Relaxed crystal structures

La2O3 (Ia-3), relaxed in HSE06:
{"group": "Ia-3", "cell": {"a": 11.347}, "sites": [["La", "8b", 0.25, 0.25, 0.25], ["La", "24d", 0.9708, 0, 0.25], ["O", "48e", 0.3894, 0.1481, 0.3785]]}

La2O3 (P-3m1), relaxed in HSE06:
{"group": "P-3m1", "cell": {"a": 3.92, "c": 6.138}, "sites": [["La", "2d", "1/3", "2/3", 0.2474], ["O", "2d", "1/3", "2/3", 0.6454], ["O", "1a", 0, 0, 0]]}

SrLa2O4 (R-3m), relaxed in HSE06:
{"group": "R-3m", "cell": {"a": 4, "c": 30.108}, "sites": [["Sr", "3a", 0, 0, 0], ["La", "6c", 0, 0, 0.2207], ["O", "6c", 0, 0, 0.2916], ["O", "6c", 0, 0, 0.1297]]}

La2O3 (R-3c), relaxed in HSE06:
{"group": "R-3c", "cell": {"a": 6.22, "c": 15.719}, "sites": [["La", "12c", 0, 0, 0.3617], ["O", "18e", 0.2866, 0, 0.25]]}

Sr3La2O6 (C2/m), relaxed in HSE06:
{"group": "C2/m", "cell": {"a": 6.39, "b": 10.888, "c": 6.283, "beta": 110.11}, "sites": [["La", "4g", 0, 0.1698, 0], ["Sr", "2c", 0, 0, 0.5], ["Sr", "4h", 0, 0.6553, 0.5], ["O", "4i", 0.2076, 0, 0.2499], ["O", "8j", 0.2766, 0.3093, 0.2491]]}
